Relaxed surfaces of SLi2O4 (Fd-3m)

Miller indices refer to the conventional cell with roughly a = 8.1 Å. A slab's termination, or an adsorbate's site, needn't be the most stable one. Unless it was free, the lattice is the bulk crystal's, which may come from another functional.

A (210) slab (24 Li, 48 O and 12 S atoms), relaxed in r2SCAN with the first 34 atoms held:
84
Lattice="7.8891 0 0 -3.9446 8.8203 0 0 0 26.0647" pbc="T T F"
O -0.128 6.999 11.096
O 1.844 2.818 11.211
O 6.045 2.474 11.326
Li 3.945 2.646 11.268
Li 1.972 7.056 11.268
O 4.073 7.114 11.44
S 6.903 1.323 11.709
O 0.128 4.353 11.978
O 6.045 0.172 12.093
Li 3.945 0 12.15
Li -1.972 4.41 12.15
O -2.1 8.648 12.208
O 3.816 4.467 12.322
S -2.958 7.497 12.591
O -0.128 1.707 12.861
Li 1.972 1.764 13.032
Li 0 6.174 13.032
O -2.1 6.346 12.975
O 2.1 6.002 13.09
O 4.073 1.821 13.204
S 2.958 4.851 13.473
O 4.073 7.881 13.743
Li 0 3.528 13.914
O 2.1 3.7 13.857
Li 1.972 7.938 13.914
O 5.789 3.356 13.972
O -0.128 7.996 14.086
S 4.931 2.205 14.355
O 3.816 5.235 14.625
O 5.789 1.054 14.739
Li 0 0.882 14.796
Li -1.972 5.292 14.796
O 2.1 0.71 14.854
O 0.128 5.349 14.968
O 2.372 8.147 6.678
Li 3.18 6.427 7.226
O 4.852 3.231 7.308
O -0.133 0.932 7.846
O 2.895 4.609 7.796
S 2.728 8.76 7.963
Li 3.667 0.423 8.181
O 2.806 2.215 8.18
S 3.705 3.405 8.171
O 5.508 0.606 8.612
Li 1.161 5.062 8.585
O 0.101 6.576 8.7
O 3.201 7.602 8.819
Li 1.031 1.885 9.049
Li 6.119 2.628 9.122
O -1.409 8.257 9.446
O 0.241 3.642 9.623
O 4.217 3.589 9.577
S -0.84 6.906 9.776
O -1.919 5.919 9.896
Li -3.284 8.189 9.961
Li 3.972 5.367 10.441
O 1.876 5.137 10.466
O -0.161 0.978 10.557
S 1.024 3.985 10.854
S -0.982 8.371 15.255
O 4.088 2.596 15.488
Li 3.944 7.117 15.597
O -1.852 7.225 15.628
Li 2.214 2.374 15.885
O 1.942 6.615 15.962
S 0.953 5.556 16.209
Li 3.608 4.334 16.309
O -0.169 8.767 16.412
O 7.77 0.076 16.543
O 1.667 4.261 16.541
Li 5.947 0.988 16.813
O -1.209 2.882 16.844
O 5.167 4.749 17.243
O 0.095 5.85 17.349
O 1.452 1.639 17.594
Li -1.684 6.493 17.605
S 0.562 0.423 17.856
S 5.759 3.498 17.857
Li 3.32 1.083 17.999
Li 0.386 3.355 18.005
O 4.67 2.528 18.131
O -2.491 8.155 18.266
O 7.42 0.764 18.804
O -1.343 3.852 19.026

A (110) slab (32 Li, 64 O and 16 S atoms), relaxed in r2SCAN with the first 44 atoms held:
112
Lattice="7.8891 0 0 0 11.1569 0 0 0 25.2169" pbc="T T F"
Li 0 0 11.214
O 5.789 0.181 11.214
S 4.931 1.395 11.214
O 5.789 2.608 11.214
Li 0 2.789 11.214
O 2.1 2.97 11.214
S 2.958 4.184 11.214
O 2.1 5.397 11.214
Li 0 5.578 11.214
O 5.789 5.76 11.214
S 4.931 6.973 11.214
O 5.789 8.187 11.214
Li 0 8.368 11.214
O 2.1 8.549 11.214
S 2.958 9.762 11.214
O 2.1 10.976 11.214
O 4.073 1.395 12.427
O 3.816 4.184 12.427
O 4.073 6.973 12.427
O 3.816 9.762 12.427
Li 1.972 1.395 12.608
Li 5.917 4.184 12.608
Li 1.972 6.973 12.608
Li 5.917 9.762 12.608
O 7.761 1.395 12.79
O 0.128 4.184 12.79
O 7.761 6.973 12.79
O 0.128 9.762 12.79
Li 3.945 0 14.003
O 6.045 0.181 14.003
S 6.903 1.395 14.003
O 6.045 2.608 14.003
Li 3.945 2.789 14.003
O 1.844 2.97 14.003
S 0.986 4.184 14.003
O 1.844 5.397 14.003
Li 3.945 5.578 14.003
O 6.045 5.76 14.003
S 6.903 6.973 14.003
O 6.045 8.187 14.003
Li 3.945 8.368 14.003
O 1.844 8.549 14.003
S 0.986 9.762 14.003
O 1.844 10.976 14.003
O 7.349 1.573 6.78
O 0.54 9.584 6.78
O 0.434 4.299 6.896
O 7.455 6.858 6.896
Li 6.494 4.178 7.03
Li 1.395 6.979 7.03
Li 1.165 1.369 7.789
Li 6.724 9.787 7.789
O 5.659 0.293 7.944
O 2.23 10.864 7.944
S 6.543 1.489 7.996
S 1.346 9.668 7.996
O 5.673 2.736 8.091
O 2.08 3.059 8.103
S 1.195 4.254 8.137
S 6.694 6.903 8.137
O 5.809 8.098 8.103
O 2.216 8.421 8.091
O 2.074 5.493 8.185
O 5.815 5.664 8.185
Li 3.945 5.578 8.733
Li 3.945 0 8.823
Li 3.78 2.73 8.804
Li 4.109 8.427 8.804
O 7.458 1.424 9.156
O 0.431 9.733 9.156
O 0.303 4.216 9.318
O 7.586 6.941 9.318
Li 5.857 4.101 9.739
Li 2.033 7.056 9.739
O 4.088 1.407 10.015
O 3.829 4.197 10.002
O 4.06 6.96 10.002
O 3.801 9.75 10.015
O 7.774 1.382 15.215
O 0.144 4.171 15.202
O 7.745 6.986 15.202
O 0.115 9.775 15.215
Li 1.912 1.478 15.478
Li 5.977 9.679 15.478
O 4.248 1.363 15.899
O 3.641 9.794 15.899
O 3.513 4.154 16.061
O 4.376 7.003 16.061
Li 7.725 2.848 16.413
Li 0 5.578 16.393
Li 0.165 8.308 16.413
Li 0 0 16.484
O 6.018 0.085 17.032
O 1.871 11.072 17.032
S 5.14 1.325 17.08
O 6.024 2.519 17.114
O 1.729 2.843 17.125
O 6.16 8.314 17.125
O 1.865 8.638 17.114
S 2.75 9.832 17.08
S 2.598 4.09 17.221
S 5.291 7.067 17.221
O 1.714 5.286 17.273
O 6.175 5.871 17.273
Li 5.11 4.209 17.428
Li 2.779 6.948 17.428
Li 2.55 1.4 18.187
Li 5.339 9.756 18.187
O 4.379 1.279 18.321
O 3.51 9.878 18.321
O 3.405 4.005 18.437
O 4.484 7.152 18.437

A (100) slab (12 Li, 24 O and 6 S atoms), relaxed in r2SCAN:
42
Lattice="5.5784 0 0 0 5.5784 0 0 0 25.8937" pbc="T T F"
O 0.175 4.277 6.868
O 2.614 4.277 6.868
Li 4.184 3.244 7.007
S 1.395 3.75 7.51
O 1.395 2.306 7.635
O 1.395 4.382 8.918
Li 3.021 5.203 8.907
Li 5.346 5.203 8.907
O 4.184 1.143 8.968
O 4.184 3.528 9.03
S 4.184 2.315 9.874
O 2.953 2.296 10.713
O 5.415 2.296 10.713
Li 1.395 3.68 10.684
Li 1.395 0.765 11.138
O 2.98 5.123 11.086
O 5.387 5.123 11.086
S 4.184 5.121 11.947
O 4.184 0.767 12.801
O 4.184 3.907 12.803
Li 0 2.417 12.947
Li 2.789 2.417 12.947
O 1.395 0.767 13.092
O 1.395 3.907 13.091
S 1.395 5.121 13.946
Li 4.184 0.765 14.755
O 0.191 5.123 14.808
O 2.598 5.123 14.808
O 0.163 2.296 15.181
O 2.626 2.296 15.181
Li 4.184 3.68 15.21
S 1.395 2.315 16.019
O 1.395 1.143 16.926
O 1.395 3.528 16.863
O 4.184 4.382 16.976
Li 0.232 5.203 16.986
Li 2.557 5.203 16.986
O 4.184 2.306 18.258
S 4.184 3.75 18.383
Li 1.395 3.244 18.887
O 2.964 4.277 19.025
O 5.403 4.277 19.025

A (111) slab (24 Li, 48 O and 12 S atoms), relaxed in r2SCAN with the first 34 atoms held:
84
Lattice="5.5784 0 0 0 9.6621 0 0 0 27.7243" pbc="T T F"
Li 0 0 11.585
Li 2.789 0 11.585
Li 1.395 2.416 11.585
Li 0 4.831 11.585
Li 2.789 4.831 11.585
Li 4.184 7.247 11.585
O 4.184 1.014 12.797
O 2.97 3.116 12.797
O 5.397 3.116 12.797
O 1.395 5.845 12.797
O 0.181 7.947 12.797
O 2.608 7.947 12.797
O 1.395 0.805 12.945
O 4.184 5.636 12.945
S 4.184 2.416 13.293
S 1.395 7.247 13.293
Li 1.395 4.026 13.862
Li 4.184 8.857 13.862
S 1.395 0.805 14.432
S 4.184 5.636 14.432
O 4.184 2.416 14.779
O 1.395 7.247 14.779
O 0.181 0.105 14.927
O 2.608 0.105 14.927
O 1.395 2.206 14.927
O 2.97 4.936 14.927
O 5.397 4.936 14.927
O 4.184 7.037 14.927
Li 4.184 0.805 16.14
Li 0 3.221 16.14
Li 2.789 3.221 16.14
Li 1.395 5.636 16.14
Li 0 8.052 16.14
Li 2.789 8.052 16.14
O 1.599 2.705 7.181
Li 4.288 3.89 7.15
O 0.296 4.758 7.219
O 2.698 4.849 7.214
Li 2.552 6.718 7.346
Li 3.004 1.523 7.474
S 1.519 4.069 7.745
O 4.041 7.465 8.128
O 5.207 9.564 8.067
O 2.815 9.517 8.176
O 4.238 2.553 8.418
O 1.25 7.131 8.53
Li 5.198 6.04 8.588
S 4.07 8.857 8.641
Li 1.133 0.393 9.037
O 1.497 4.08 9.198
S 4.251 2.513 9.898
S 1.356 7.187 9.994
O 4.123 8.854 10.134
O 5.478 1.776 10.336
O 3.025 1.821 10.364
O 4.284 3.903 10.404
O 1.333 8.615 10.425
O 0.133 6.472 10.482
O 2.565 6.51 10.472
O 0.133 1.58 17.242
O 2.565 1.542 17.253
O 4.284 4.148 17.321
O 1.333 9.099 17.299
O 3.025 6.231 17.361
O 5.478 6.276 17.388
O 4.123 8.86 17.591
S 1.356 0.865 17.73
S 4.251 5.539 17.826
O 1.497 3.972 18.526
Li 1.133 7.659 18.687
Li 5.198 2.012 19.137
S 4.07 8.856 19.083
O 1.25 0.92 19.194
O 4.238 5.499 19.306
O 2.815 8.197 19.548
O 4.041 0.587 19.596
O 5.207 8.15 19.657
S 1.519 3.983 19.98
Li 3.004 6.528 20.25
Li 2.552 1.333 20.378
O 2.698 3.203 20.511
O 0.296 3.294 20.505
O 1.599 5.346 20.543
Li 4.288 4.162 20.574
